Relaxed point defects in AlNbO4 (I41md)

Each is one defect in a periodic cell, named by the atoms that it adds and removes. Nearby atoms may have rearranged, and its site needn't be the most stable one. Unless it was free, the lattice is the bulk crystal's, which may come from another functional.

One O vacancy (Al16Nb16O63, net moment 0.6 μB), relaxed in r2SCAN:
95
Lattice="6.467 -6.467 5.9182 6.467 6.467 5.9182 -6.467 6.467 5.9182" pbc="T T T"
O 1.236 0.045 1.335
O 0 2.009 2.838
O 3.239 -1.318 2.983
Nb 0 0.022 3.019
O 3.241 1.266 2.972
Al 3.22 3.21 2.982
O 4.545 -3.276 4.381
O 1.289 0.02 4.446
O -1.97 3.195 4.37
O 1.97 3.195 4.37
O 4.496 3.188 4.351
Al 3.237 -0.026 4.452
Nb 0 3.2 4.531
O 3.223 -1.279 5.842
O 3.265 1.233 5.843
O -3.25 5.186 5.844
O 3.25 5.186 5.844
Al 0 0.012 5.926
Al 6.467 0.042 5.945
O 0 4.511 5.924
Al 6.467 6.128 5.918
Al 0 6.469 5.936
O 6.467 -2.175 5.972
O 0 1.921 5.961
O 6.467 1.892 6.027
Nb 3.258 3.196 6.002
O 6.467 4.376 5.993
O 5.217 -0.072 7.334
O 7.717 -0.072 7.334
O 1.261 0.021 7.328
Al 0 3.193 7.335
O -1.265 6.484 7.32
O 1.265 6.484 7.32
O 5.231 6.512 7.253
O 4.565 -3.257 7.409
O -1.935 3.21 7.409
O 1.935 3.21 7.409
O 4.503 3.203 7.449
Al 6.467 3.192 7.406
Nb 3.233 -0.042 7.481
Nb -3.242 6.429 7.473
Nb 3.242 6.429 7.473
Al 6.467 -3.054 7.558
O 0 8.525 8.625
O 0 4.578 8.66
O 0 2.031 8.836
O 6.467 1.992 8.817
O 6.467 4.514 8.779
O 6.467 -1.928 8.913
O 3.229 -1.312 8.923
O 9.705 -1.312 8.923
O 3.227 1.262 8.908
O 9.707 1.262 8.908
Al 3.223 3.19 8.891
Al 9.711 3.19 8.891
O 3.228 5.149 8.901
Nb 0 6.674 8.933
O 3.226 7.733 8.891
Al 3.247 9.677 8.9
Nb 6.467 0.05 8.989
Nb 0 3.523 10.149
O 1.922 3.191 10.3
O 4.476 3.233 10.285
O 8.458 3.233 10.285
O 1.971 9.655 10.269
O 1.258 0.018 10.447
Al 3.22 -0.012 10.379
O 5.174 0.012 10.397
O 7.76 0.012 10.397
Al 9.713 -0.012 10.379
Nb 6.467 3.266 10.415
O -1.271 6.39 10.391
O 1.271 6.39 10.391
Al 3.23 6.441 10.37
O 5.178 6.487 10.364
Nb 0 9.561 10.395
O 3.246 1.253 11.761
O 9.688 1.253 11.761
O 6.467 1.986 11.826
O 6.467 4.568 11.845
O 3.244 5.188 11.761
O 3.202 7.7 11.761
Nb 3.239 3.204 11.922
Nb 9.695 3.204 11.922
Nb 3.209 9.663 11.92
O 5.206 6.488 13.246
O 1.902 3.21 13.328
O 4.502 3.261 13.34
O 8.432 3.261 13.34
Al 6.467 3.352 13.268
Nb 3.234 6.425 13.399
O 1.964 9.67 13.368
O 6.467 4.538 14.7
Nb 6.467 6.452 14.878
O 5.209 6.485 16.365
